Relaxed crystal structures

SrCa4O5 (C2/m), relaxed in r2SCAN0:
{"group": "C2/m", "cell": {"a": 11.39, "b": 3.428, "c": 8.422, "beta": 119.5}, "sites": [["Sr", "2a", 0, 0, 0], ["Ca", "4i", 0.1981, 0, 0.7964], ["Ca", "4i", 0.3991, 0, 0.5954], ["O", "2c", 0, 0, 0.5], ["O", "4i", 0.2037, 0, 0.3079], ["O", "4i", 0.3951, 0, 0.1071]]}

BaSr2O3 (P-3m1), relaxed in r2SCAN0:
{"group": "P-3m1", "cell": {"a": 3.716, "c": 9.158}, "sites": [["Ba", "1a", 0, 0, 0], ["Sr", "2d", "1/3", "2/3", 0.3405], ["O", "1b", 0, 0, 0.5], ["O", "2d", "1/3", "2/3", 0.819]]}

SrCa2O3 (P-3m1), relaxed in r2SCAN0:
{"group": "P-3m1", "cell": {"a": 3.46, "c": 8.507}, "sites": [["Sr", "1a", 0, 0, 0], ["Ca", "2d", "1/3", "2/3", 0.34], ["O", "1b", 0, 0, 0.5], ["O", "2d", "1/3", "2/3", 0.8201]]}

SrZn2O3 (Immm), relaxed in r2SCAN0:
{"group": "Immm", "cell": {"a": 3.304, "b": 4.237, "c": 10.382}, "sites": [["Sr", "2a", 0, 0, 0], ["Zn", "4i", 0, 0, 0.3117], ["O", "2c", 0.5, 0.5, 0], ["O", "4j", 0.5, 0, 0.1989]]}

SrZn2O3 (Cmc21), relaxed in r2SCAN0:
{"group": "Cmc2_1", "cell": {"a": 10.478, "b": 5.982, "c": 5.354}, "sites": [["Sr", "4a", 0, 0.3002, 0.98], ["Zn", "8b", 0.1754, 0.8303, -0.0035], ["O", "8b", 0.1976, 0.8702, 0.3572], ["O", "4a", 0, 0.29, 0.4536]]}

SrMg2O3 (Cmc21), relaxed in r2SCAN0:
{"group": "Cmc2_1", "cell": {"a": 10.562, "b": 5.998, "c": 5.322}, "sites": [["Sr", "4a", 0, 0.3062, 0.98], ["Mg", "8b", 0.1759, 0.8351, 0.0017], ["O", "8b", 0.1968, 0.8651, 0.3654], ["O", "4a", 0, 0.2809, 0.4588]]}

SrMg2O3 (Immm), relaxed in r2SCAN0:
{"group": "Immm", "cell": {"a": 3.336, "b": 4.115, "c": 10.481}, "sites": [["Sr", "2a", 0, 0, 0], ["Mg", "4i", 0, 0, 0.3104], ["O", "2c", 0.5, 0.5, 0], ["O", "4j", 0.5, 0, 0.2017]]}

Sr4CaO5 (I4/m), relaxed in r2SCAN0:
{"group": "I4/m", "cell": {"a": 8.011, "c": 5.08}, "sites": [["Sr", "8h", 0.2021, 0.3994, 0], ["Ca", "2a", 0, 0, 0], ["O", "2b", 0, 0, 0.5], ["O", "8h", 0.0951, 0.7102, 0]]}

SrCd3O4 (Cmmm), relaxed in r2SCAN0:
{"group": "Cmmm", "cell": {"a": 6.732, "b": 9.54, "c": 3.403}, "sites": [["Sr", "2a", 0, 0, 0], ["Cd", "2b", 0.5, 0, 0], ["Cd", "4f", 0.25, 0.25, 0.5], ["O", "4h", 0.2618, 0, 0.5], ["O", "4i", 0, 0.2566, 0]]}

Sr4CaO5 (C2/m), relaxed in r2SCAN0:
{"group": "C2/m", "cell": {"a": 11.892, "b": 3.581, "c": 8.789, "beta": 119.51}, "sites": [["Ca", "2a", 0, 0, 0], ["Sr", "4i", 0.2016, 0, 0.8029], ["Sr", "4i", 0.4011, 0, 0.6048], ["O", "2c", 0, 0, 0.5], ["O", "4i", 0.1957, 0, 0.2912], ["O", "4i", 0.4051, 0, 0.0943]]}
